Relaxed structures from a DFT study of these cases:
- (cyclopentadienyl)tris(dimethylamido)hafnium adsorbed on a full inhibitor layer of butanal (bound by butanal → C4H7O* + ½ H2; 3.8 per nm²) on bare Ru(0001)
- the reaction HfCp(NMe2)3 → C11H22HfN3* + H* (by C-H scission; HfCp(NMe2)3 = (cyclopentadienyl)tris(dimethylamido)hafnium) at a full inhibitor layer of butanal (bound by butanal → C4H7O* + ½ H2; 3.8 per nm²) on bare Ru(0001)
- the reaction HfCp(NMe2)3 → Hf(C5H5)(NMe2)2* + NMe2* (HfCp(NMe2)3 = (cyclopentadienyl)tris(dimethylamido)hafnium) at a full inhibitor layer of butanal (bound by butanal → C4H7O* + ½ H2; 3.8 per nm²) on bare Ru(0001)
- the reaction [C4H7O]* + HfCp(NMe2)3 → NMe2* + [C4H7O]Hf(C5H5)(NMe2)2* (HfCp(NMe2)3 = (cyclopentadienyl)tris(dimethylamido)hafnium) at a full inhibitor layer of butanal (bound by butanal → C4H7O* + ½ H2; 3.8 per nm²) on bare Ru(0001)
- (cyclopentadienyl)tris(dimethylamido)hafnium adsorbed on a full inhibitor layer of butanal (bound by butanal → C4H7O* + ½ H2; 3.8 per nm²), less one molecule per cell, on bare Ru(0001)
- the reaction HfCp(NMe2)3 → C11H22HfN3* + H* (by C-H scission; HfCp(NMe2)3 = (cyclopentadienyl)tris(dimethylamido)hafnium) at a full inhibitor layer of butanal (bound by butanal → C4H7O* + ½ H2; 3.8 per nm²), less one molecule per cell, on bare Ru(0001)
- the reaction [C4H7O]* + HfCp(NMe2)3 → NMe2* + [C4H7O]Hf(C5H5)(NMe2)2* (HfCp(NMe2)3 = (cyclopentadienyl)tris(dimethylamido)hafnium) at a full inhibitor layer of butanal (bound by butanal → C4H7O* + ½ H2; 3.8 per nm²), less one molecule per cell, on bare Ru(0001)
- the reaction HfCp(NMe2)3 → Hf(C5H5)(NMe2)2* + NMe2* (HfCp(NMe2)3 = (cyclopentadienyl)tris(dimethylamido)hafnium) at a full inhibitor layer of butanal (bound by butanal → C4H7O* + ½ H2; 3.8 per nm²), less one molecule per cell, on bare Ru(0001)

They can include metastable forms and reference structures, such as a clean host or a free molecule. Learned potentials proposed many of the starting structures, and made any amorphous part.

A slab (C35H65HfN3O6Ru100), relaxed in r2SCAN+rVV10 with the first 50 atoms held:
210
Lattice="13.485 0 0 -6.7425 11.6784 0 0 0 30" pbc="T T F"
Ru 0 1.557 6
Ru 2.697 1.557 6
Ru 5.394 1.557 6
Ru 8.091 1.557 6
Ru 10.788 1.557 6
Ru -1.349 3.893 6
Ru 1.348 3.893 6
Ru 4.045 3.893 6
Ru 6.742 3.893 6
Ru 9.439 3.893 6
Ru -2.697 6.229 6
Ru 0 6.229 6
Ru 2.697 6.229 6
Ru 5.394 6.229 6
Ru 8.091 6.229 6
Ru -4.046 8.564 6
Ru -1.349 8.564 6
Ru 1.348 8.564 6
Ru 4.045 8.564 6
Ru 6.742 8.564 6
Ru -5.394 10.9 6
Ru -2.697 10.9 6
Ru 0 10.9 6
Ru 2.697 10.9 6
Ru 5.394 10.9 6
Ru 1.348 0.779 8.126
Ru 4.045 0.779 8.126
Ru 6.742 0.779 8.126
Ru 9.439 0.779 8.126
Ru 12.136 0.779 8.126
Ru 0 3.114 8.126
Ru 2.697 3.114 8.126
Ru 5.394 3.114 8.126
Ru 8.091 3.114 8.126
Ru 10.788 3.114 8.126
Ru -1.349 5.45 8.126
Ru 1.348 5.45 8.126
Ru 4.045 5.45 8.126
Ru 6.742 5.45 8.126
Ru 9.439 5.45 8.126
Ru -2.697 7.786 8.126
Ru 0 7.786 8.126
Ru 2.697 7.786 8.126
Ru 5.394 7.786 8.126
Ru 8.091 7.786 8.126
Ru -4.046 10.121 8.126
Ru -1.349 10.121 8.126
Ru 1.348 10.121 8.126
Ru 4.045 10.121 8.126
Ru 6.742 10.121 8.126
Ru 5.395 1.552 10.246
Ru 8.091 1.558 10.242
Ru 10.788 1.557 10.224
Ru -1.356 3.88 10.244
Ru 4.029 3.875 10.249
Ru 9.434 3.888 10.24
Ru 8.087 6.235 10.226
Ru -1.343 8.555 10.23
Ru 4.044 8.558 10.238
Ru 6.747 8.556 10.25
Ru -5.39 10.894 10.243
Ru -2.699 10.907 10.247
Ru -0.014 10.91 10.236
Ru 2.698 10.888 10.229
Ru 5.373 10.89 10.227
Ru 0.021 1.56 10.26
Ru 2.704 1.562 10.308
Ru 1.339 3.862 10.26
Ru 6.737 3.907 10.273
Ru -2.695 6.232 10.271
Ru 0 6.221 10.258
Ru 2.687 6.246 10.256
Ru 5.403 6.224 10.252
Ru 1.352 8.547 10.255
Ru -4.039 8.553 10.265
Ru 12.107 0.787 12.239
Ru 1.347 10.12 12.241
Ru 1.318 0.689 12.332
Ru 6.768 0.775 12.283
Ru 5.347 3.12 12.278
Ru 8.132 3.123 12.272
Ru 10.708 3.125 12.311
Ru -1.361 5.393 12.3
Ru 1.371 5.454 12.284
Ru 4.067 5.474 12.253
Ru 9.433 5.465 12.287
Ru 0.028 7.725 12.313
Ru 5.4 7.786 12.293
Ru 8.092 7.791 12.32
Ru -4.025 10.11 12.266
Ru -1.304 10.121 12.276
Ru 4.058 10.124 12.298
Ru 6.749 10.188 12.287
Ru 9.372 0.734 12.374
Ru -0.072 3.073 12.417
Ru 2.757 3.168 12.436
Ru 6.724 5.433 12.407
Ru -2.666 7.761 12.385
Ru 2.703 7.764 12.41
Ru 4.012 0.727 12.46
O 1.835 4.318 14.014
O 9.378 2.946 14.079
O 4.243 3.045 14.085
C -1.273 8.509 14.126
N -6.382 11.205 14.144
H 12.319 1.059 14.182
C 7.89 6.147 14.242
H 5.083 7.998 14.231
C 4.067 8.535 14.158
C 8.311 0.753 14.315
H 7.355 1.326 14.266
C 9.454 1.614 14.339
C 0.771 3.527 14.317
H -0.527 5.174 14.268
H 8.868 5.574 14.317
H -0.358 7.825 14.268
O -1.038 9.803 14.261
O 4.131 9.846 14.332
C 4.512 1.754 14.377
C -0.557 4.063 14.368
O 7.973 7.466 14.351
C -2.534 7.946 14.539
C 6.71 5.436 14.62
C 2.946 7.75 14.589
C 3.541 0.782 14.691
C 12.841 0.308 14.822
H 2.51 1.13 14.761
H 5.511 1.592 14.785
H 3.495 5.636 14.751
H -3.226 8.743 14.814
H -5.069 9.658 14.775
H 5.926 6.118 14.948
H 10.288 1.316 14.978
H 1.027 2.686 14.969
H 7.471 3.468 15.025
H 2.146 8.365 15.005
H 0.827 10.517 14.958
C -5.849 10.329 15.137
H 10.998 3.995 15.316
H -1.902 6.033 15.264
H 2.516 10.82 15.323
C 1.53 11.284 15.295
H 5.318 11.35 15.282
C 3.221 6.488 15.386
H 11.904 2.529 15.478
C -1.479 3.614 15.483
H 5.788 3.73 15.476
C 6.777 4.186 15.461
H 6.817 9.625 15.477
H -0.169 0.94 15.585
H 1.131 6.024 15.646
C -2.503 6.875 15.594
H -1.727 11.222 15.615
H -3.31 10.552 15.736
H -3.508 6.485 15.767
C -2.768 11.498 15.77
H 4.095 6.663 16.03
H -5.414 10.906 16.007
C 2.034 6.103 16.254
H 6.88 0.591 16.65
C 7.852 0.09 16.684
H 2.191 5.14 16.744
C -0.956 4.06 16.85
H -0.839 7.591 16.8
H 7.282 7.978 16.771
C 7.218 4.493 16.893
H 8.23 4.91 16.909
H -0.823 5.14 16.89
C -1.92 7.454 16.892
H -4.458 7.956 16.914
H 3.145 8.885 16.868
H 1.854 6.859 17.027
H 3.777 10.509 17.022
C 3.816 0.469 17.144
H 8.573 0.809 17.087
H 0.02 3.622 17.063
H -2.343 8.442 17.096
H 4.464 1.345 17.233
H 2.792 0.813 17.305
H 0.748 1.646 17.435
H 6.545 5.217 17.365
H 1.025 10.934 17.387
H 7.218 3.586 17.505
C 8.108 7.978 17.5
C 3.705 9.547 17.536
H 11.586 1.174 17.558
H -1.643 3.775 17.652
Hf 6.594 10.258 17.676
H -2.111 6.812 17.756
N 5.021 9.005 17.828
H -2.67 11.449 17.948
H 4.335 7.023 18.066
H 8.02 7.044 18.066
C 12.336 0.771 18.225
C 0.248 1.018 18.156
N 8.06 9.139 18.392
H 3.115 9.689 18.455
C 4.917 7.782 18.601
H 5.902 7.369 18.817
H -3.43 8.991 19.043
C 0.87 0.315 19.204
C 5.358 11.601 19.33
H 1.931 0.289 19.396
C -4.447 9.038 19.448
H 4.407 7.968 19.558
H 4.398 11.225 19.647
C 6.607 11.297 19.921
H -4.607 8.123 20.033
H -4.51 9.891 20.12
H 6.762 10.651 20.771

A slab (C24H42O6Ru100), relaxed in r2SCAN+rVV10 with the first 50 atoms held:
172
Lattice="13.485 0 0 -6.7425 11.6784 0 0 0 25" pbc="T T F"
Ru 0 1.557 6
Ru 2.697 1.557 6
Ru 5.394 1.557 6
Ru 8.091 1.557 6
Ru 10.788 1.557 6
Ru -1.349 3.893 6
Ru 1.348 3.893 6
Ru 4.045 3.893 6
Ru 6.742 3.893 6
Ru 9.439 3.893 6
Ru -2.697 6.229 6
Ru 0 6.229 6
Ru 2.697 6.229 6
Ru 5.394 6.229 6
Ru 8.091 6.229 6
Ru -4.046 8.564 6
Ru -1.349 8.564 6
Ru 1.348 8.564 6
Ru 4.045 8.564 6
Ru 6.742 8.564 6
Ru -5.394 10.9 6
Ru -2.697 10.9 6
Ru 0 10.9 6
Ru 2.697 10.9 6
Ru 5.394 10.9 6
Ru 1.348 0.779 8.126
Ru 4.045 0.779 8.126
Ru 6.742 0.779 8.126
Ru 9.439 0.779 8.126
Ru 12.136 0.779 8.126
Ru 0 3.114 8.126
Ru 2.697 3.114 8.126
Ru 5.394 3.114 8.126
Ru 8.091 3.114 8.126
Ru 10.788 3.114 8.126
Ru -1.349 5.45 8.126
Ru 1.348 5.45 8.126
Ru 4.045 5.45 8.126
Ru 6.742 5.45 8.126
Ru 9.439 5.45 8.126
Ru -2.697 7.786 8.126
Ru 0 7.786 8.126
Ru 2.697 7.786 8.126
Ru 5.394 7.786 8.126
Ru 8.091 7.786 8.126
Ru -4.046 10.121 8.126
Ru -1.349 10.121 8.126
Ru 1.348 10.121 8.126
Ru 4.045 10.121 8.126
Ru 6.742 10.121 8.126
Ru 2.694 1.565 10.246
Ru 10.773 1.559 10.226
Ru 6.739 3.892 10.235
Ru 9.447 3.893 10.227
Ru 5.399 6.211 10.241
Ru 8.073 6.235 10.246
Ru -1.341 8.557 10.248
Ru 6.752 8.56 10.224
Ru -5.406 10.885 10.244
Ru -0.001 10.891 10.248
Ru 5.393 10.893 10.238
Ru 8.093 1.54 10.257
Ru -0.008 1.569 10.258
Ru 5.382 1.556 10.251
Ru -1.339 3.895 10.264
Ru 1.346 3.89 10.273
Ru 4.043 3.88 10.258
Ru -2.692 6.232 10.258
Ru -0.005 6.241 10.256
Ru 2.689 6.236 10.251
Ru -4.051 8.559 10.26
Ru 1.343 8.56 10.278
Ru 4.044 8.561 10.251
Ru -2.705 10.902 10.254
Ru 2.692 10.906 10.289
Ru 1.338 0.744 12.273
Ru 3.97 0.769 12.336
Ru 6.738 0.761 12.279
Ru 12.118 0.793 12.287
Ru 2.712 3.095 12.326
Ru 8.122 3.107 12.269
Ru 10.782 3.141 12.3
Ru 4.047 5.433 12.262
Ru 6.777 5.442 12.315
Ru -1.392 5.478 12.285
Ru 1.348 5.457 12.304
Ru 9.466 5.489 12.265
Ru -2.727 7.752 12.285
Ru 2.728 7.787 12.302
Ru 8.119 7.769 12.288
Ru -4.078 10.082 12.296
Ru -1.386 10.125 12.289
Ru 1.345 10.111 12.311
Ru 4.099 10.113 12.292
Ru 6.68 10.098 12.309
Ru 9.412 0.741 12.415
Ru 0.009 3.124 12.376
Ru 5.429 3.075 12.354
Ru 5.349 7.724 12.356
Ru 0 7.776 12.434
H 1.379 0.724 14.082
H 7.975 3.268 14.145
C 6.922 3.776 14.139
O 5.519 9.911 14.093
C 2.523 0.471 14.191
H 11.687 0.906 14.217
C 10.67 1.443 14.156
C -0.201 9.388 14.23
O 10.689 2.762 14.283
O 6.947 5.069 14.336
O 1.508 5.319 14.328
H -4.057 9.931 14.321
H 0.765 9.981 14.301
O -1.301 10.095 14.316
H 7.059 1.123 14.378
O 2.874 2.828 14.415
H -0.851 4.038 14.373
C 4.456 7.739 14.395
H 3.505 8.307 14.371
C 5.605 8.579 14.356
C 5.853 2.905 14.516
C 9.549 0.701 14.635
C -0.092 8.025 14.65
C 0.042 3.471 14.697
C 3.096 1.629 14.779
H 5.406 0.813 14.854
H -1.058 7.602 14.937
H 6.504 8.268 14.895
H 8.822 1.393 15.048
C 6.219 1.522 14.995
H 5.038 3.398 15.044
C 1.076 4.366 15.033
H 3.61 5.878 15.037
H 3.482 10.353 14.951
C -4.088 10.854 14.966
H 5.359 5.985 15.212
H -0.069 1.398 15.318
C 4.432 6.546 15.32
H 1.887 8.35 15.384
H -3.106 10.825 15.442
H 7.298 10.653 15.479
C 2.948 11.139 15.482
H 3.708 1.492 15.68
C -0.267 2.39 15.737
C 0.982 7.823 15.697
H 1.948 10.752 15.701
H 1.255 6.781 15.813
H -1.336 2.414 15.941
H 1.571 4.283 16.006
C -5.211 10.641 15.972
C 6.663 1.498 16.458
H -5.096 9.684 16.485
H 11.452 0.036 16.606
H 7.498 2.181 16.636
H -5.199 11.435 16.723
H 6.964 0.493 16.764
C 4.269 6.977 16.78
C 3.672 11.431 16.797
H 3.367 7.573 16.93
H 1.545 2.386 16.982
C 0.508 8.392 17.037
H 0.25 9.451 16.953
H 5.839 1.815 17.104
C 0.461 2.483 17.078
H 5.123 7.58 17.099
H 9.936 0.571 17.342
H 4.21 6.105 17.436
H -0.383 7.866 17.388
H 3.676 10.548 17.441
H 0.253 3.426 17.589
H 0.117 1.675 17.728
H 1.28 8.291 17.804

A slab (C35H65HfN3O6Ru100), relaxed in r2SCAN+rVV10 with the first 50 atoms held:
210
Lattice="13.485 0 0 -6.7425 11.6784 0 0 0 30" pbc="T T F"
Ru 0 1.557 6
Ru 2.697 1.557 6
Ru 5.394 1.557 6
Ru 8.091 1.557 6
Ru 10.788 1.557 6
Ru -1.349 3.893 6
Ru 1.348 3.893 6
Ru 4.045 3.893 6
Ru 6.742 3.893 6
Ru 9.439 3.893 6
Ru -2.697 6.229 6
Ru 0 6.229 6
Ru 2.697 6.229 6
Ru 5.394 6.229 6
Ru 8.091 6.229 6
Ru -4.046 8.564 6
Ru -1.349 8.564 6
Ru 1.348 8.564 6
Ru 4.045 8.564 6
Ru 6.742 8.564 6
Ru -5.394 10.9 6
Ru -2.697 10.9 6
Ru 0 10.9 6
Ru 2.697 10.9 6
Ru 5.394 10.9 6
Ru 1.348 0.779 8.126
Ru 4.045 0.779 8.126
Ru 6.742 0.779 8.126
Ru 9.439 0.779 8.126
Ru 12.136 0.779 8.126
Ru 0 3.114 8.126
Ru 2.697 3.114 8.126
Ru 5.394 3.114 8.126
Ru 8.091 3.114 8.126
Ru 10.788 3.114 8.126
Ru -1.349 5.45 8.126
Ru 1.348 5.45 8.126
Ru 4.045 5.45 8.126
Ru 6.742 5.45 8.126
Ru 9.439 5.45 8.126
Ru -2.697 7.786 8.126
Ru 0 7.786 8.126
Ru 2.697 7.786 8.126
Ru 5.394 7.786 8.126
Ru 8.091 7.786 8.126
Ru -4.046 10.121 8.126
Ru -1.349 10.121 8.126
Ru 1.348 10.121 8.126
Ru 4.045 10.121 8.126
Ru 6.742 10.121 8.126
Ru 5.406 1.547 10.238
Ru 2.686 1.563 10.232
Ru 10.78 1.556 10.231
Ru 4.043 3.874 10.239
Ru 9.427 3.883 10.243
Ru -2.704 6.232 10.235
Ru 2.686 6.236 10.245
Ru 5.406 6.213 10.235
Ru 8.071 6.214 10.241
Ru 4.043 8.562 10.248
Ru 6.745 8.567 10.232
Ru -2.699 10.88 10.233
Ru -0.005 10.899 10.243
Ru 5.391 10.894 10.248
Ru -0.001 1.554 10.275
Ru 8.083 1.551 10.27
Ru -1.352 3.887 10.266
Ru 1.337 3.898 10.264
Ru 6.739 3.881 10.278
Ru 0 6.245 10.266
Ru -4.04 8.559 10.264
Ru -1.348 8.555 10.264
Ru 1.35 8.556 10.266
Ru -5.406 10.896 10.264
Ru 2.7 10.911 10.279
Ru 3.992 0.743 12.306
Ru 1.354 0.766 12.298
Ru 6.752 0.791 12.292
Ru 12.126 0.787 12.298
Ru 2.749 3.119 12.277
Ru 5.352 3.105 12.349
Ru 8.058 3.136 12.303
Ru 10.775 3.112 12.295
Ru 4.073 5.449 12.253
Ru 6.754 5.42 12.291
Ru -1.35 5.454 12.27
Ru 1.38 5.456 12.316
Ru 9.421 5.496 12.327
Ru -2.75 7.709 12.339
Ru 2.719 7.786 12.3
Ru 8.052 7.776 12.264
Ru -4.065 10.103 12.298
Ru 1.366 10.108 12.3
Ru 4.093 10.112 12.303
Ru 6.678 10.126 12.329
Ru -1.35 10.159 12.297
Ru 9.402 0.759 12.408
Ru 0.035 3.103 12.352
Ru 5.367 7.735 12.375
Ru -0.013 7.784 12.405
N -3.42 6.551 14.049
O 3.943 2.83 14.117
O 5.38 9.931 14.118
C 2.885 0.623 14.236
C 10.59 1.499 14.211
H -0.475 3.854 14.205
C -0.047 9.487 14.184
H 11.573 0.932 14.304
H 1.909 1.172 14.27
C 4.019 1.498 14.347
O 10.672 2.82 14.307
O 1.821 5.196 14.303
H -1.514 5.599 14.34
H 1.011 9.883 14.278
H -3.925 10.061 14.267
O -1.011 10.38 14.304
C 4.522 7.637 14.396
H 8.312 7.709 14.4
C 5.564 8.612 14.378
H 3.496 8.048 14.457
C 9.418 0.792 14.625
C -0.245 8.117 14.569
H 4.273 5.498 14.699
C 0.356 3.362 14.761
H -1.299 7.986 14.814
H 4.88 1.168 14.927
C -2.465 5.819 14.873
C 9.051 7.093 14.944
H 6.478 8.388 14.931
C -3.877 10.966 14.949
H 8.645 1.484 14.964
C 1.449 4.17 14.991
H 3.402 10.474 15.038
H 10.603 4.873 15.227
H 5.828 6.141 15.178
C 4.753 6.363 15.183
H 0.027 1.309 15.345
H 1.705 7.65 15.343
H -2.916 10.805 15.438
H -6 10.898 15.379
H 8.508 6.296 15.469
C 2.807 11.255 15.514
C 0.656 7.533 15.625
H 7.18 3.2 15.748
H -2.155 6.429 15.732
H 0.488 6.459 15.702
H -3.966 7.757 15.684
H 1.812 10.844 15.697
C -0.069 2.316 15.767
H 2.096 3.958 15.847
H -1.137 2.449 15.947
C -5.046 10.817 15.908
H 6.573 0.812 15.991
H -5.017 9.844 16.402
C 4.235 6.449 16.617
H 3.145 6.51 16.631
H 11.213 0.282 16.72
H -5.009 11.586 16.682
C 7.274 3.229 16.839
C 3.438 11.628 16.857
H 1.726 2.175 17.014
H 10.512 3.282 16.977
C 0.395 8.194 16.981
H 0.608 9.266 16.951
C 6.576 0.818 17.087
C 0.654 2.367 17.109
H 4.629 7.336 17.121
H 7.597 7.928 17.064
H 4.536 5.566 17.186
H 9.625 0.764 17.33
H 4.415 1.007 17.285
O 7.684 4.409 17.325
H -0.655 8.083 17.271
H -1.739 11.011 17.31
H 7.327 0.074 17.383
H 3.445 10.773 17.539
C 5.223 0.355 17.629
C 6.987 2.16 17.594
H 0.529 3.342 17.586
H -3.431 8.607 17.558
H -1.796 5.608 17.656
H 0.24 1.612 17.782
H 1.011 7.746 17.765
C 10.632 3.675 17.978
H 6.865 6.749 18.146
C 7.608 7.558 18.098
C -2.251 4.902 18.334
N 8.922 7.084 18.504
C -3.581 8.138 18.543
H 5.22 0.375 18.722
H 7.048 2.272 18.676
H 7.245 8.367 18.749
Hf 8.752 5.103 18.857
H -2.618 7.752 18.876
H 9.631 2.125 19.225
C 10.151 3.07 19.168
H -3.881 8.941 19.232
C -2.367 5.061 19.738
C 10.458 3.924 20.254
H -2.014 5.903 20.315
N 7.509 5.019 20.48
H 7.684 2.929 20.693
H 7.193 7.086 20.705
H 6.109 3.58 21.155
C 7.19 3.782 21.163
H 5.814 6.077 21.18
C 6.913 6.142 21.173
H 10.211 3.749 21.29
H 7.509 3.809 22.217
H 7.239 6.182 22.224

A slab (C35H65HfN3O6Ru100), relaxed in r2SCAN+rVV10 with the first 50 atoms held:
210
Lattice="13.485 0 0 -6.7425 11.6784 0 0 0 30" pbc="T T F"
Ru 0 1.557 6
Ru 2.697 1.557 6
Ru 5.394 1.557 6
Ru 8.091 1.557 6
Ru 10.788 1.557 6
Ru -1.349 3.893 6
Ru 1.348 3.893 6
Ru 4.045 3.893 6
Ru 6.742 3.893 6
Ru 9.439 3.893 6
Ru -2.697 6.229 6
Ru 0 6.229 6
Ru 2.697 6.229 6
Ru 5.394 6.229 6
Ru 8.091 6.229 6
Ru -4.046 8.564 6
Ru -1.349 8.564 6
Ru 1.348 8.564 6
Ru 4.045 8.564 6
Ru 6.742 8.564 6
Ru -5.394 10.9 6
Ru -2.697 10.9 6
Ru 0 10.9 6
Ru 2.697 10.9 6
Ru 5.394 10.9 6
Ru 1.348 0.779 8.126
Ru 4.045 0.779 8.126
Ru 6.742 0.779 8.126
Ru 9.439 0.779 8.126
Ru 12.136 0.779 8.126
Ru 0 3.114 8.126
Ru 2.697 3.114 8.126
Ru 5.394 3.114 8.126
Ru 8.091 3.114 8.126
Ru 10.788 3.114 8.126
Ru -1.349 5.45 8.126
Ru 1.348 5.45 8.126
Ru 4.045 5.45 8.126
Ru 6.742 5.45 8.126
Ru 9.439 5.45 8.126
Ru -2.697 7.786 8.126
Ru 0 7.786 8.126
Ru 2.697 7.786 8.126
Ru 5.394 7.786 8.126
Ru 8.091 7.786 8.126
Ru -4.046 10.121 8.126
Ru -1.349 10.121 8.126
Ru 1.348 10.121 8.126
Ru 4.045 10.121 8.126
Ru 6.742 10.121 8.126
Ru 5.405 1.55 10.238
Ru 2.679 1.57 10.23
Ru 10.791 1.556 10.23
Ru 1.349 3.894 10.249
Ru 9.422 3.889 10.237
Ru 0.001 6.242 10.243
Ru 2.692 6.236 10.245
Ru 5.401 6.219 10.236
Ru 8.065 6.207 10.24
Ru 4.047 8.565 10.249
Ru 6.737 8.568 10.231
Ru -2.701 10.882 10.231
Ru -0.007 10.907 10.241
Ru 5.379 10.893 10.245
Ru -0.003 1.548 10.257
Ru 8.082 1.558 10.27
Ru -1.351 3.887 10.267
Ru 4.036 3.88 10.252
Ru 6.731 3.885 10.287
Ru -2.697 6.227 10.268
Ru -4.034 8.566 10.26
Ru -1.355 8.558 10.259
Ru 1.351 8.557 10.269
Ru -5.403 10.888 10.261
Ru 2.697 10.903 10.263
Ru 1.352 0.765 12.292
Ru 3.991 0.751 12.308
Ru 6.735 0.797 12.287
Ru 12.137 0.784 12.269
Ru 2.757 3.13 12.302
Ru 5.34 3.125 12.338
Ru 8.118 3.143 12.34
Ru 10.713 3.135 12.289
Ru -1.269 5.449 12.3
Ru 6.723 5.442 12.298
Ru 1.309 5.463 12.312
Ru 4.052 5.45 12.267
Ru 9.416 5.526 12.336
Ru 2.719 7.779 12.3
Ru 8.057 7.785 12.253
Ru -4.06 10.11 12.296
Ru -1.366 10.136 12.299
Ru 1.359 10.12 12.28
Ru 4.079 10.131 12.308
Ru 6.663 10.139 12.323
Ru 9.402 0.754 12.4
Ru -0.052 3.05 12.397
Ru -2.748 7.716 12.357
Ru 5.361 7.743 12.39
Ru 0.018 7.807 12.374
O 3.845 2.825 14.144
O 9.436 3.074 14.102
O 0.205 5.21 14.115
N -3.566 6.649 14.089
O 5.342 10.002 14.11
C 2.873 0.578 14.209
H 1.883 1.112 14.217
H 8.233 8.011 14.214
C -0.088 9.394 14.247
C 3.973 1.492 14.342
H -3.886 10.029 14.313
H 0.883 9.962 14.289
O -1.171 10.12 14.337
C 9.74 1.796 14.392
C 0.414 3.912 14.414
C 4.487 7.719 14.402
H 3.474 8.156 14.426
C 5.532 8.683 14.376
C 8.833 0.733 14.578
C -0.643 3.003 14.587
H -1.637 3.441 14.645
C 0.002 8.01 14.57
H 7.771 0.999 14.652
H -1.848 5.568 14.707
H 10.731 1.659 14.815
H 1.408 3.678 14.807
C 8.829 7.285 14.817
H 4.83 1.178 14.939
H -0.958 7.587 14.852
H 6.436 8.47 14.949
H 12.614 0.88 14.993
H 3.979 5.701 14.977
H 2.557 10.332 15.047
C -3.883 10.947 14.97
C -2.787 5.94 15.109
H 5.674 6.094 15.148
H 1.656 6.692 15.086
C 4.666 6.504 15.287
H 8.142 6.548 15.253
C -0.431 1.78 15.444
H -6.014 10.862 15.368
H 0.637 1.577 15.509
H 10.121 5.105 15.52
C 1.143 7.576 15.467
H 1.878 8.384 15.528
H -2.932 10.83 15.494
C 2.556 11.315 15.522
H -4.249 7.913 15.624
H 5.809 2.862 15.818
H 3.608 11.492 15.773
H -2.553 6.624 15.94
C -5.068 10.814 15.914
H 8.037 3.618 15.98
H -5.031 9.863 16.447
H 0.662 11.052 16.547
H 4.642 3.86 16.64
H -5.059 11.612 16.662
C 5.471 3.164 16.815
H -0.12 6.469 16.817
C 4.444 6.852 16.759
C 1.704 11.285 16.788
C -0.974 1.968 16.861
H 11.456 2.26 16.853
H 3.431 7.219 16.927
C 0.598 7.289 16.864
C 7.82 3.968 16.992
H 4.053 1.533 17.121
H 5.135 7.64 17.069
H 8.458 0.578 17.29
H 0.084 8.168 17.265
H 12.601 1.042 17.435
H -0.417 2.748 17.384
H 4.608 5.985 17.402
H 7.65 7.992 17.45
C 6.597 3.839 17.52
H 2.066 10.528 17.489
C 4.937 1.963 17.598
O 8.874 4.518 17.618
H 1.383 7.003 17.567
H 5.697 1.183 17.685
H -1.449 4.813 17.651
H 7.174 6.498 18.255
H -3.793 9.235 18.329
C 7.606 7.493 18.429
H 6.428 4.197 18.536
H 4.653 2.261 18.611
C -1.665 5.008 18.691
H -1.413 7.208 18.852
N 8.916 7.407 19.056
H 6.893 8.049 19.055
Hf 9.402 5.458 19.276
C -1.66 6.269 19.322
C -3.996 8.712 19.276
H 11.297 2.984 19.463
C -2.073 4.043 19.645
H -3.059 8.637 19.826
H -4.678 9.351 19.855
H 8.536 2.856 20.154
N 7.983 4.84 20.592
H 6.883 3.039 20.728
C -2.06 6.089 20.669
C 7.907 3.418 20.854
C -2.308 4.712 20.872
H 7.191 6.663 21.245
H 6.056 5.301 21.317
H -2.17 6.867 21.411
C 7.107 5.596 21.456
H 10.849 4.254 21.793
H 8.231 3.165 21.876
H 7.346 5.441 22.52
